Relaxed point defects in Al2Ge2O7 (C2/c)

Each is one defect in a periodic cell, named by the atoms that it adds and removes. Nearby atoms may have rearranged, and its site needn't be the most stable one. Unless it was free, the lattice is the bulk crystal's, which may come from another functional.

One interstitial Au atom (Al16AuGe16O56, charge +3), loosely relaxed in r2SCAN:
89
Lattice="-3.7431 0 -9.1062 7.1591 -7.7425 0.0108 -7.1591 -7.7425 -0.0108" pbc="T T T"
Al -1.516 -3.262 -8.965
Al -1.416 -11.079 -8.903
Al -4.973 -7.085 -8.881
O -3.664 -14.95 -8.291
O -6.97 -10.84 -8.303
O -2.254 -12.651 -8.233
O 0.794 -8.225 -8.249
O -6.446 -7.974 -8.204
Au -8.079 -6.606 -8.194
O -2.651 -4.317 -8.188
O 0.215 -11.004 -8.125
O -3.333 -7.155 -8.112
O -2.128 -1.693 -8.005
O -2.142 -9.657 -7.949
O -5.49 -5.526 -7.842
O 1.698 -5.385 -7.818
Ge -3.658 -13.402 -7.449
Ge -6.29 -9.556 -7.296
Ge -2.572 -5.771 -7.276
Ge 0.913 -9.623 -7.228
O -0.907 -6.334 -7.089
O -4.632 -10.052 -7.007
O -4.632 -2.481 -6.91
Ge -3.048 -1.867 -6.472
Ge -3.005 -9.672 -6.388
O -7.905 -6.093 -6.359
Ge 0.552 -5.746 -6.353
Ge -6.21 -5.587 -6.183
O -7.166 -9.359 -5.788
O -3.708 -13.336 -5.724
O -0.028 -9.459 -5.731
O -3.404 -5.641 -5.706
O -2.249 -11.061 -5.566
O 4.123 -8.151 -5.554
O 0.543 -4.236 -5.558
O -5.597 -7.096 -5.47
O 1.294 -7.089 -5.479
O -2.293 -3.148 -5.477
O -2.835 -8.299 -5.379
O 0.845 -11.934 -5.181
Al -0.603 -3.186 -4.805
Al -0.58 -10.997 -4.742
Al -3.979 -7.203 -4.69
Al 2.968 -7.186 -4.705
Al -3.149 -12.242 -4.385
Al -6.663 -8.27 -4.392
Al -3.111 -4.444 -4.374
Al 0.338 -8.33 -4.348
O -4.272 -11.11 -3.721
O 2.046 -8.472 -3.697
O -1.504 -12.224 -3.635
O -5.008 -8.378 -3.614
O -7.75 -7.161 -3.638
O -0.715 -7.167 -3.606
O -1.458 -4.433 -3.638
O -0.162 -2.084 -3.47
O -0.29 -9.818 -3.374
O -3.678 -6.014 -3.372
O 3.388 -6.022 -3.379
O -4.247 -3.531 -3.423
Ge -0.733 -13.493 -2.672
Ge -4.301 -9.729 -2.71
Ge 2.81 -9.712 -2.675
Ge -0.703 -5.727 -2.66
O 4.407 -9.03 -2.355
O 0.892 -5.088 -2.308
O 0.811 -12.824 -2.135
O -2.778 -9.114 -2.083
Ge -4.709 -5.643 -2.005
Ge -1.189 -2.028 -2.041
Ge 2.427 -5.824 -1.882
Ge -1.149 -9.71 -1.826
O -1.738 -13.731 -1.179
O -5.312 -9.891 -1.247
O 1.916 -9.917 -1.147
O -1.588 -5.946 -1.113
O -0.447 -0.697 -1.115
O 2.336 -7.299 -0.999
O -4.856 -7.163 -0.974
O -1.127 -3.345 -0.951
O -1.063 -11.181 -0.912
O -3.877 -4.541 -0.889
O 3.185 -4.537 -0.895
O -0.439 -8.445 -0.785
Al -6.011 -8.431 -0.353
Al -2.311 -12.159 -0.233
Al 1.286 -8.411 -0.165
Al 5.669 -7.392 -0.108
Al -2.189 -4.424 -0.135

One interstitial Au atom (Al16AuGe16O56, charge +1), loosely relaxed in r2SCAN:
89
Lattice="-3.7431 0 -9.1062 7.1591 -7.7425 0.0108 -7.1591 -7.7425 -0.0108" pbc="T T T"
Au -7.31 -7.745 -9.082
Al -1.467 -11.022 -8.889
Al -4.849 -7.069 -8.855
Al 2.044 -7.097 -8.89
Al -1.487 -3.24 -8.94
O -3.43 -14.847 -8.171
O -2.609 -12.148 -8.239
O -6.97 -10.891 -8.225
O -3.231 -7.087 -8.155
O -2.547 -4.388 -8.193
O 0.189 -10.989 -8.132
O 0.947 -8.213 -8.135
O -2.229 -1.776 -7.984
O -2.085 -9.506 -7.936
O -5.779 -8.324 -7.931
O -5.615 -5.602 -7.881
O 1.455 -5.573 -7.932
Ge -2.628 -13.546 -7.24
Ge 0.935 -9.66 -7.204
Ge -2.529 -5.78 -7.187
Ge -6.108 -9.866 -7.074
O -8.173 -6.361 -6.789
O -4.659 -2.584 -6.764
O -4.527 -10.495 -6.735
O -0.987 -6.421 -6.673
Ge -2.986 -9.692 -6.415
Ge -6.576 -5.726 -6.369
Ge 0.595 -5.729 -6.386
Ge -3.071 -1.923 -6.421
O -3.55 -13.35 -5.733
O -7.153 -9.42 -5.718
O 0.008 -9.44 -5.7
O -3.52 -5.614 -5.716
O 0.533 -4.173 -5.624
O -2.202 -10.984 -5.491
O -3.048 -8.248 -5.493
O 4.13 -8.209 -5.501
O 0.578 -12.053 -5.393
O -5.834 -7.03 -5.423
O 1.331 -6.998 -5.393
O -2.282 -3.194 -5.45
Al -0.578 -10.969 -4.697
Al -4.156 -7.146 -4.75
Al 3.018 -7.129 -4.722
Al -0.613 -3.21 -4.722
Al -3.166 -12.196 -4.388
Al -6.763 -8.28 -4.351
Al 0.387 -8.29 -4.354
Al -3.145 -4.476 -4.365
O -4.333 -11.119 -3.696
O -5.085 -8.395 -3.67
O 2.07 -8.406 -3.67
O -1.539 -12.18 -3.59
O -7.878 -7.178 -3.617
O -0.742 -7.229 -3.576
O -1.468 -4.5 -3.649
O -4.281 -3.478 -3.5
O -0.193 -9.82 -3.353
O -3.764 -6.005 -3.379
O 3.411 -5.985 -3.376
O -0.242 -2.071 -3.372
Ge -0.765 -13.482 -2.674
Ge -4.339 -9.703 -2.731
Ge 2.81 -9.687 -2.695
Ge -0.686 -5.77 -2.668
O 4.387 -8.992 -2.378
O 0.79 -12.716 -2.332
O -2.738 -9.07 -2.326
O 0.91 -5.118 -2.344
Ge -4.793 -5.609 -1.997
Ge -1.125 -9.625 -1.852
Ge 2.475 -5.773 -1.876
Ge -1.229 -1.906 -1.901
O -1.667 -13.667 -1.154
O -5.298 -9.835 -1.217
O 1.951 -9.857 -1.149
O -5.087 -7.146 -1.136
O -1.523 -5.914 -1.103
O 3.218 -4.44 -0.953
O -1.144 -11.024 -0.854
O -0.321 -8.324 -0.922
O 2.465 -7.212 -0.932
O -3.938 -4.546 -0.878
O -1.204 -3.305 -0.905
O -0.519 -0.599 -0.936
Al -2.286 -12.151 -0.206
Al -6.067 -8.372 -0.239
Al 1.362 -8.331 -0.189
Al -2.261 -4.452 -0.15

One interstitial Au atom (Al16AuGe16O56, charge +2, atomic moments summing to 0.9 μB), loosely relaxed in r2SCAN:
89
Lattice="-3.7431 0 -9.1062 7.1591 -7.7425 0.0108 -7.1591 -7.7425 -0.0108" pbc="T T T"
Al -1.456 -11.03 -8.871
Al -4.771 -7.05 -8.85
Al 1.983 -7.105 -8.902
Al -1.496 -3.23 -8.934
O -3.483 -14.864 -8.181
O -2.623 -12.142 -8.234
O -6.971 -10.863 -8.234
O -2.553 -4.359 -8.158
O 0.207 -11.01 -8.128
O 0.9 -8.224 -8.134
O -3.175 -7.086 -8.13
O -5.793 -8.304 -8.004
O -2.208 -1.739 -7.983
O -2.051 -9.505 -7.918
O -5.562 -5.61 -7.894
O 1.435 -5.57 -7.936
Ge -2.633 -13.575 -7.295
Ge 0.939 -9.672 -7.202
O -8.08 -6.464 -7.163
Ge -2.511 -5.756 -7.162
Ge -6.107 -9.841 -7.087
O -4.52 -10.444 -6.76
O -4.647 -2.586 -6.774
O -0.985 -6.398 -6.614
Ge -2.967 -9.679 -6.405
Ge -6.56 -5.781 -6.422
Ge 0.61 -5.722 -6.37
Ge -3.06 -1.928 -6.423
O -3.446 -13.389 -5.734
O 0.036 -9.479 -5.68
O -7.157 -9.413 -5.734
O -3.535 -5.615 -5.711
O 0.576 -4.17 -5.596
O -2.208 -10.997 -5.51
O 4.159 -8.215 -5.503
O -5.83 -7.075 -5.464
O 0.474 -12.137 -5.43
O -3.025 -8.269 -5.427
O 1.352 -7.005 -5.399
O -2.284 -3.2 -5.44
Al -4.152 -7.142 -4.754
Al -0.603 -10.987 -4.695
Al 3.033 -7.155 -4.718
Al -0.604 -3.214 -4.729
Al -3.157 -12.194 -4.394
Al 0.377 -8.289 -4.36
Al -3.139 -4.485 -4.358
Al -6.763 -8.293 -4.347
O -4.221 -11.038 -3.651
O 2.06 -8.451 -3.687
O -7.882 -7.168 -3.659
O -1.551 -12.187 -3.586
O -5.085 -8.359 -3.643
O -0.732 -7.222 -3.561
O -1.466 -4.496 -3.645
O -0.313 -9.79 -3.356
O -3.751 -6.027 -3.369
O 3.362 -5.959 -3.4
O -4.313 -3.551 -3.45
O -0.217 -2.077 -3.379
Ge -0.785 -13.493 -2.68
Ge 2.802 -9.719 -2.699
Ge -4.347 -9.645 -2.681
Ge -0.683 -5.76 -2.662
O 4.393 -9.034 -2.463
O 0.76 -12.706 -2.343
O 0.897 -5.094 -2.298
Ge -4.806 -5.556 -2.033
O -2.83 -8.948 -1.947
Ge 2.47 -5.759 -1.872
Ge -1.238 -1.931 -1.927
Ge -1.123 -9.59 -1.796
O -1.696 -13.668 -1.165
O -5.339 -9.813 -1.204
O 1.975 -9.864 -1.136
O -5.139 -7.101 -1.114
O -1.544 -5.95 -1.105
O -0.575 -0.606 -0.954
O -1.144 -11.026 -0.862
O -0.266 -8.312 -0.901
O 2.506 -7.209 -0.945
O -3.942 -4.571 -0.854
O 3.203 -4.423 -0.944
O -1.199 -3.331 -0.933
Al -6.134 -8.373 -0.25
Al -2.295 -12.145 -0.209
Al 1.426 -8.329 -0.173
Al -2.255 -4.457 -0.154
Au -3.591 -7.699 -0.01

One interstitial Au atom (Al16AuGe16O56, charge +4, atomic moments summing to 0.9 μB), loosely relaxed in r2SCAN:
89
Lattice="-3.7431 0 -9.1062 7.1591 -7.7425 0.0108 -7.1591 -7.7425 -0.0108" pbc="T T T"
Al -1.521 -3.261 -8.952
Al -1.412 -11.077 -8.908
Al -4.962 -7.096 -8.909
O -3.676 -14.943 -8.315
O -6.963 -10.82 -8.321
O 0.787 -8.24 -8.286
O -2.229 -12.652 -8.177
O -6.434 -7.941 -8.164
O -2.644 -4.317 -8.162
O 0.22 -11.021 -8.129
O -3.332 -7.161 -8.116
Au -8.036 -6.554 -8.101
O -2.128 -9.652 -7.953
O -2.143 -1.694 -7.991
O -5.435 -5.517 -7.869
O 1.671 -5.392 -7.835
Ge -3.687 -13.402 -7.463
Ge -6.282 -9.556 -7.293
Ge -2.598 -5.775 -7.266
Ge 0.908 -9.621 -7.246
O -4.622 -10.046 -7.024
O -0.963 -6.369 -6.982
O -4.652 -2.486 -6.862
Ge -3.059 -1.866 -6.46
Ge -2.999 -9.665 -6.396
Ge 0.534 -5.749 -6.352
O -7.747 -5.978 -6.29
Ge -5.943 -5.582 -6.161
O -7.164 -9.363 -5.788
O -3.708 -13.327 -5.738
O -0.034 -9.47 -5.747
O -3.551 -5.603 -5.729
O -2.251 -11.057 -5.574
O 4.136 -8.126 -5.575
O 0.534 -4.242 -5.555
O -5.57 -7.157 -5.461
O 1.3 -7.097 -5.509
O -2.302 -3.153 -5.475
O -2.833 -8.3 -5.369
O 0.86 -11.944 -5.171
Al -0.611 -3.186 -4.81
Al -0.596 -10.981 -4.749
Al 2.967 -7.176 -4.717
Al -3.971 -7.246 -4.629
Al -3.16 -12.23 -4.393
Al -6.66 -8.299 -4.377
Al 0.332 -8.32 -4.372
Al -3.133 -4.431 -4.371
O -1.497 -12.221 -3.653
O -4.28 -11.085 -3.738
O 2.039 -8.452 -3.706
O -7.793 -7.136 -3.749
O -0.731 -7.146 -3.653
O -1.488 -4.415 -3.616
O -5.026 -8.353 -3.534
O -4.339 -3.505 -3.511
O -0.158 -2.092 -3.471
O -0.287 -9.808 -3.386
O -3.678 -6.012 -3.357
O 3.379 -6.006 -3.39
Ge -0.754 -13.506 -2.693
Ge -4.305 -9.741 -2.681
Ge 2.782 -9.703 -2.691
Ge -0.711 -5.73 -2.674
O 4.407 -9.089 -2.394
O 0.878 -5.093 -2.298
O 0.817 -12.944 -2.119
O -2.775 -9.112 -2.08
Ge -4.695 -5.719 -1.955
Ge -1.18 -2.044 -2.037
Ge 2.421 -5.825 -1.887
Ge -1.145 -9.717 -1.835
O -1.764 -13.736 -1.211
O -5.325 -9.891 -1.229
O 1.907 -9.928 -1.159
O -0.441 -0.662 -1.17
O -1.604 -5.948 -1.129
O 2.347 -7.311 -1.017
O -1.054 -11.204 -0.946
O -3.879 -4.54 -0.91
O 3.171 -4.536 -0.892
O -1.092 -3.32 -0.903
O -0.434 -8.451 -0.796
O -4.803 -7.176 -0.841
Al -2.32 -12.152 -0.252
Al -6.029 -8.435 -0.33
Al 1.294 -8.412 -0.171
Al -2.182 -4.416 -0.152
Al 5.656 -7.388 -0.135

One interstitial Na atom (Al16Ge16NaO56, charge +1), loosely relaxed in r2SCAN:
89
Lattice="-3.7431 0 -9.1062 7.1591 -7.7425 0.0108 -7.1591 -7.7425 -0.0108" pbc="T T T"
Al -1.497 -11.003 -8.953
Al -5.069 -7.165 -8.87
Al 2.121 -7.147 -8.925
Al -1.47 -3.302 -8.935
O -2.767 -12.027 -8.36
O -3.345 -14.814 -8.205
O -6.962 -11.005 -8.193
O 1.012 -8.276 -8.214
O -3.392 -7.115 -8.158
O -2.592 -4.371 -8.155
O 0.136 -11.012 -8.143
O -6.18 -8.28 -8.067
O -2.165 -1.783 -7.955
O -2.062 -9.469 -7.938
O -5.648 -5.612 -7.911
O 1.49 -5.637 -7.95
Ge -2.711 -13.383 -7.324
Ge -6.087 -9.806 -7.222
Ge 0.903 -9.684 -7.24
Ge -2.613 -5.82 -7.225
O -8.183 -5.955 -6.876
O -4.701 -2.687 -6.853
O -4.519 -10.428 -6.824
Na -8.199 -8.021 -6.805
O -1.032 -6.481 -6.832
Ge -3.134 -2.067 -6.45
Ge -2.967 -9.682 -6.422
Ge 0.55 -5.823 -6.44
Ge -6.513 -5.643 -6.359
O -3.558 -13.359 -5.762
O -7.044 -9.532 -5.709
O 0.003 -9.47 -5.721
O -3.551 -5.635 -5.714
O 4.113 -8.286 -5.588
O -2.2 -11.01 -5.519
O -5.879 -7.072 -5.471
O 1.332 -7.115 -5.504
O 0.532 -4.374 -5.509
O -2.254 -3.265 -5.483
O -3.082 -8.277 -5.444
O 0.689 -12.034 -5.307
Al 3.006 -7.163 -4.79
Al -0.569 -11 -4.708
Al -4.188 -7.141 -4.741
Al -0.587 -3.306 -4.724
Al -3.166 -12.218 -4.392
Al 0.409 -8.327 -4.366
Al -6.734 -8.37 -4.308
Al -3.174 -4.498 -4.335
O -4.269 -11.08 -3.683
O 2.093 -8.393 -3.678
O -7.934 -7.25 -3.731
O -1.509 -12.26 -3.639
O -5.097 -8.359 -3.594
O -0.691 -7.231 -3.603
O -1.511 -4.521 -3.611
O -4.264 -3.361 -3.626
O -0.218 -9.839 -3.371
O -3.799 -6.008 -3.372
O 3.345 -5.993 -3.423
O -0.242 -2.134 -3.372
Ge -0.755 -13.582 -2.716
Ge -4.29 -9.676 -2.694
Ge 2.842 -9.662 -2.684
Ge -0.738 -5.805 -2.645
O 0.841 -12.997 -2.283
O -2.734 -8.99 -2.27
O 4.417 -8.993 -2.274
O 0.839 -5.116 -2.277
Ge -1.158 -9.663 -1.87
Ge -4.723 -5.84 -1.856
Ge 2.417 -5.801 -1.907
Ge -1.186 -1.942 -1.866
O -1.678 -13.756 -1.199
O -5.237 -9.875 -1.191
O 1.9 -9.839 -1.184
O -1.671 -6 -1.134
O 2.375 -7.229 -0.952
O -0.38 -0.626 -0.965
O -1.21 -11.11 -0.948
O -0.41 -8.396 -0.872
O -4.705 -7.255 -0.861
O -3.973 -4.519 -0.927
O 3.194 -4.518 -0.946
O -1.206 -3.352 -0.888
Al -5.899 -8.366 -0.261
Al -2.3 -12.242 -0.233
Al 1.276 -8.326 -0.188
Al -2.315 -4.48 -0.174

One interstitial C atom (Al16CGe16O56, charge +2), loosely relaxed in r2SCAN:
89
Lattice="-3.7431 0 -9.1062 7.1591 -7.7425 0.0108 -7.1591 -7.7425 -0.0108" pbc="T T T"
Al -1.415 -10.974 -8.976
Al -5.113 -7.179 -8.968
Al 2.094 -7.174 -8.955
Al -1.388 -3.254 -9.017
O -3.401 -6.999 -8.313
O -3.41 -14.873 -8.169
O -2.432 -12.144 -8.191
O -6.947 -11.015 -8.198
O 0.233 -10.971 -8.209
O 0.936 -8.242 -8.25
O -6.215 -8.255 -8.146
O -2.037 -9.458 -7.986
O -5.823 -5.667 -7.992
O -2.611 -4.214 -7.95
O -2.071 -1.766 -7.979
O 1.56 -5.621 -7.921
Ge -2.813 -13.498 -7.267
Ge -6.098 -9.745 -7.277
Ge 0.908 -9.639 -7.263
Ge -2.626 -5.906 -7.183
O -4.484 -10.394 -7.059
O -0.987 -6.445 -7.042
Ge -3.028 -2.744 -6.874
O -4.666 -2.341 -6.576
Ge -2.993 -9.649 -6.494
O -8.391 -6.543 -6.492
Ge 0.581 -5.877 -6.454
Ge -6.608 -5.817 -6.428
O -0.033 -9.483 -5.763
O -3.658 -13.283 -5.741
O -6.847 -9.717 -5.69
O -3.102 -8.129 -5.672
O -3.565 -5.569 -5.725
O 0.451 -12.104 -5.551
C -8.605 -7.681 -5.593
O 1.387 -7.214 -5.594
O -2.3 -10.913 -5.459
O -5.853 -7.105 -5.527
O 4.47 -7.952 -5.439
O -2.226 -3.228 -5.407
O 0.5 -4.586 -5.339
Al -0.624 -10.985 -4.764
Al 2.978 -7.101 -4.753
Al -4.214 -7.154 -4.743
Al -0.515 -3.331 -4.707
Al -6.872 -8.339 -4.464
Al -3.211 -12.161 -4.363
Al 0.46 -8.381 -4.403
Al -3.156 -4.487 -4.286
O 2.171 -8.428 -3.751
O -1.529 -12.227 -3.66
O -5.132 -8.373 -3.696
O -0.612 -7.215 -3.69
O -4.371 -11.127 -3.62
O -1.509 -4.497 -3.554
O -4.338 -3.413 -3.648
O -7.734 -7.16 -3.476
O -0.183 -9.86 -3.407
O -3.82 -6.015 -3.391
O 3.347 -5.969 -3.406
O -0.272 -2.099 -3.403
Ge -4.33 -9.639 -2.764
Ge 2.851 -9.71 -2.709
Ge -0.704 -5.822 -2.687
Ge -0.709 -13.422 -2.62
O -2.721 -9.006 -2.418
O 4.427 -9.086 -2.252
O 0.856 -12.756 -2.19
O 0.832 -5.133 -2.177
Ge -1.168 -9.685 -1.929
Ge -4.741 -5.756 -1.881
Ge 2.417 -5.833 -1.896
Ge -1.139 -1.957 -1.862
O -1.693 -13.725 -1.168
O 1.872 -9.869 -1.227
O -5.197 -9.82 -1.214
O -1.674 -5.999 -1.197
O -1.243 -11.14 -1.015
O 2.409 -7.314 -1.038
O -3.911 -4.442 -1.012
O -0.429 -8.416 -0.921
O -4.756 -7.15 -0.86
O 3.153 -4.585 -0.86
O -0.371 -0.655 -0.917
O -1.077 -3.342 -0.816
Al 1.269 -8.35 -0.258
Al -2.287 -4.465 -0.251
Al -2.3 -12.244 -0.194
Al -5.869 -8.326 -0.241

One interstitial C atom (Al16CGe16O56, charge +4), loosely relaxed in r2SCAN:
89
Lattice="-3.7431 0 -9.1062 7.1591 -7.7425 0.0108 -7.1591 -7.7425 -0.0108" pbc="T T T"
Al -4.939 -7.078 -8.966
Al 2.05 -7.131 -8.976
Al -1.485 -3.277 -8.974
Al -1.425 -10.984 -8.815
O -6.925 -10.906 -8.332
O -6.443 -7.868 -8.257
C -7.566 -7.279 -8.341
O -3.448 -14.87 -8.222
O -3.339 -7.126 -8.159
O -2.553 -4.385 -8.183
O -2.583 -12.079 -8.135
O 0.24 -10.986 -8.116
O 0.962 -8.192 -8.141
O 1.488 -5.57 -7.983
O -2.157 -1.807 -7.956
O -2.002 -9.456 -7.901
O -5.495 -5.523 -7.917
Ge -2.709 -13.559 -7.325
O -7.966 -6.507 -7.292
Ge 0.959 -9.638 -7.204
Ge -2.609 -5.801 -7.232
O -4.523 -10.023 -7.096
Ge -6.162 -10.423 -6.841
O -1.057 -6.403 -6.653
O -4.656 -2.582 -6.717
Ge 0.574 -5.848 -6.494
Ge -2.94 -9.626 -6.395
Ge -6.292 -5.723 -6.367
Ge -3.062 -1.915 -6.435
O -3.601 -5.613 -5.757
O 0.557 -4.166 -5.76
O -3.442 -13.376 -5.747
O -7.141 -9.48 -5.728
O 0.013 -9.474 -5.707
O 4.191 -8.153 -5.602
O -2.243 -10.988 -5.505
O -5.753 -7.148 -5.518
O -2.954 -8.252 -5.374
O 1.332 -6.993 -5.402
O -2.313 -3.16 -5.394
O 0.511 -12.172 -5.332
Al 3.049 -7.152 -4.759
Al -0.617 -10.969 -4.716
Al -4.118 -7.19 -4.684
Al -0.638 -3.217 -4.679
Al -3.16 -12.199 -4.371
Al -6.733 -8.313 -4.368
Al 0.389 -8.334 -4.351
Al -3.102 -4.5 -4.442
O -4.361 -11.063 -3.801
O 2.119 -8.494 -3.775
O -7.905 -7.162 -3.817
O -1.437 -4.554 -3.718
O -1.52 -12.199 -3.597
O -5.093 -8.333 -3.574
O -0.707 -7.287 -3.527
O -0.188 -9.855 -3.351
O -3.734 -5.966 -3.393
O 3.362 -5.984 -3.418
O -4.323 -3.556 -3.375
O -0.193 -2.087 -3.377
Ge -0.804 -13.568 -2.727
Ge -4.331 -9.71 -2.73
Ge -0.694 -5.805 -2.674
Ge 2.806 -9.612 -2.618
O 4.436 -9.057 -2.433
O 0.87 -5.096 -2.34
Ge -4.74 -5.029 -2.295
O -2.771 -9.1 -2.202
O 0.803 -13.258 -2.016
Ge -1.159 -9.71 -1.857
Ge 2.418 -5.815 -1.915
Ge -1.161 -1.912 -1.906
O -1.772 -13.772 -1.246
O -5.291 -9.835 -1.219
O -1.621 -5.922 -1.156
O 1.893 -9.916 -1.141
O 2.34 -7.326 -1.078
O -1.082 -11.202 -0.998
O 3.172 -4.5 -0.983
O -0.424 -0.577 -1.003
O -1.154 -3.304 -0.919
O -0.44 -8.442 -0.819
O -3.955 -4.529 -0.818
Al -2.306 -12.211 -0.323
O -4.55 -7.341 -0.269
Al -6.001 -8.444 -0.204
Al 1.274 -8.367 -0.17
Al -2.234 -4.408 -0.174

One interstitial C atom (Al16CGe16O56), loosely relaxed in r2SCAN:
89
Lattice="-3.7431 0 -9.1062 7.1591 -7.7425 0.0108 -7.1591 -7.7425 -0.0108" pbc="T T T"
Al -1.52 -3.28 -8.959
Al -1.406 -10.995 -8.908
Al -5.056 -7.136 -8.935
Al 2.092 -7.144 -8.913
O -2.488 -12.181 -8.269
O -6.328 -8.168 -8.34
O -2.61 -4.433 -8.251
O -3.401 -14.844 -8.161
O -7.049 -10.97 -8.189
O 1.002 -8.307 -8.224
O 0.226 -11.015 -8.132
O -3.418 -7.163 -8.113
O 1.338 -5.698 -7.977
O -2.136 -1.758 -7.969
O -1.987 -9.461 -7.912
O -5.633 -5.611 -7.938
Ge -6.342 -9.563 -7.327
Ge -2.554 -13.565 -7.249
Ge 0.994 -9.697 -7.22
Ge -2.633 -5.819 -7.232
O -4.59 -11.516 -6.864
O -8.134 -6.486 -6.861
C -4.595 -10.319 -6.837
O -1.068 -6.492 -6.794
O -4.597 -2.631 -6.833
Ge -6.564 -5.819 -6.433
Ge 0.512 -5.826 -6.407
Ge -3.029 -1.953 -6.435
Ge -2.852 -9.565 -6.332
O -7.212 -9.457 -5.751
O -3.387 -13.431 -5.682
O 0.101 -9.501 -5.686
O -3.564 -5.61 -5.727
O -5.779 -7.163 -5.553
O -2.141 -10.975 -5.48
O 1.363 -7.1 -5.491
O -2.261 -3.27 -5.521
O 0.579 -12.174 -5.402
O 4.119 -8.301 -5.424
O 0.458 -4.429 -5.403
O -2.871 -8.169 -5.32
Al -0.512 -11.023 -4.695
Al -4.141 -7.133 -4.729
Al 3.029 -7.141 -4.731
Al -0.627 -3.252 -4.749
Al -3.111 -12.205 -4.374
Al -6.751 -8.33 -4.393
Al -3.204 -4.452 -4.373
Al 0.432 -8.317 -4.342
O -4.261 -11.059 -3.742
O -5.081 -8.384 -3.662
O -7.814 -7.17 -3.669
O -4.313 -3.317 -3.67
O -1.487 -12.204 -3.568
O 2.083 -8.335 -3.592
O -0.665 -7.191 -3.616
O -1.557 -4.454 -3.591
O -3.83 -5.956 -3.389
O 3.361 -5.965 -3.378
O -0.231 -2.094 -3.399
O -0.194 -9.839 -3.348
Ge -0.7 -13.513 -2.659
Ge -4.304 -9.675 -2.712
Ge 2.852 -9.65 -2.674
Ge -0.72 -5.743 -2.695
O -2.725 -9.035 -2.279
O 4.435 -9.002 -2.269
O 0.856 -5.066 -2.304
O 0.858 -12.806 -2.249
Ge 2.412 -5.773 -1.887
Ge -4.728 -5.742 -1.863
Ge -1.141 -1.909 -1.875
Ge -1.146 -9.676 -1.847
O -1.648 -13.708 -1.169
O -5.256 -9.839 -1.211
O -1.617 -5.956 -1.169
O 1.941 -9.835 -1.149
O -3.888 -4.451 -0.973
O 3.198 -4.46 -0.981
O -0.373 -0.594 -0.956
O -0.372 -8.386 -0.894
O -4.785 -7.19 -0.941
O 2.364 -7.172 -0.888
O -1.135 -3.318 -0.89
O -1.185 -11.065 -0.825
Al -2.337 -12.204 -0.183
Al -5.882 -8.316 -0.217
Al 1.3 -8.332 -0.164
Al -2.245 -4.453 -0.187

One interstitial C atom (Al16CGe16O56, charge -2), loosely relaxed in r2SCAN:
89
Lattice="-3.7431 0 -9.1062 7.1591 -7.7425 0.0108 -7.1591 -7.7425 -0.0108" pbc="T T T"
Al -1.452 -11.032 -8.874
O -7.723 -7.561 -8.886
Al -4.981 -7.02 -8.936
Al -1.397 -3.245 -8.869
Al 2.206 -7.183 -8.849
O 0.248 -10.889 -8.294
O -6.898 -10.927 -8.164
O -3.333 -7.122 -8.152
O -2.526 -4.39 -8.221
O -3.33 -14.862 -8.064
O -2.592 -12.126 -8.148
C -6.615 -7.691 -8.078
O 1.008 -8.177 -8.047
O -5.399 -5.408 -7.962
O -2.067 -9.52 -7.899
O 1.541 -5.619 -7.889
O -2.043 -1.775 -7.876
Ge -6.322 -9.436 -7.263
Ge 1.021 -9.699 -7.23
Ge -2.576 -5.794 -7.233
Ge -2.642 -13.526 -7.129
O -4.657 -10.045 -6.892
O -0.985 -6.424 -6.826
O -4.555 -2.591 -6.832
Ge -6.593 -6.092 -6.644
Ge -3.021 -9.677 -6.386
Ge 0.607 -5.825 -6.387
Ge -2.984 -1.937 -6.394
O -8.376 -6.318 -6.333
O -3.703 -13.344 -5.683
O 0.54 -12.25 -5.714
O 0.09 -9.589 -5.717
O -3.458 -5.641 -5.701
O -7.092 -9.52 -5.62
O -2.264 -11.018 -5.467
O -2.196 -3.246 -5.467
O 4.089 -8.3 -5.356
O -2.902 -8.239 -5.434
O 1.312 -7.157 -5.43
O -5.753 -7.113 -5.366
O 0.609 -4.408 -5.411
Al -0.505 -11.201 -4.808
Al -4.087 -7.173 -4.721
Al 2.967 -7.163 -4.692
Al -0.514 -3.275 -4.713
Al 0.403 -8.426 -4.357
Al -3.094 -4.484 -4.366
Al -3.127 -12.282 -4.328
Al -6.654 -8.361 -4.294
O -1.464 -12.364 -3.662
O -4.948 -8.498 -3.676
O -1.427 -4.559 -3.678
O 2.061 -8.417 -3.572
O -0.67 -7.297 -3.589
O -4.137 -3.36 -3.557
O -4.215 -11.208 -3.514
O -7.778 -7.324 -3.469
O -0.228 -9.934 -3.422
O -3.744 -5.989 -3.371
O 3.41 -6.065 -3.32
O -0.137 -2.149 -3.308
Ge -0.674 -5.823 -2.694
Ge -0.563 -13.551 -2.635
O 0.894 -12.524 -2.599
Ge -4.229 -9.726 -2.643
Ge 2.921 -9.651 -2.625
O -2.669 -9.034 -2.22
O 4.48 -8.969 -2.188
O 0.911 -5.202 -2.246
Ge -4.834 -5.655 -1.994
Ge -1.076 -9.689 -1.877
Ge 2.498 -5.821 -1.812
Ge -1.079 -1.899 -1.82
O -5.727 -7.019 -1.472
O -1.653 -5.991 -1.237
O -1.486 -13.72 -1.103
O 1.95 -9.879 -1.14
O -5.134 -9.814 -1.121
O -1.183 -3.447 -1.087
O -1.097 -11.113 -0.912
O -0.335 -8.393 -0.894
O 2.448 -7.259 -0.862
O -3.983 -4.586 -0.862
O 3.287 -4.535 -0.87
O -0.349 -0.806 -0.658
Al -2.259 -4.459 -0.22
Al -2.206 -12.191 -0.132
Al 1.318 -8.364 -0.143
Al -5.637 -8.195 -0.121
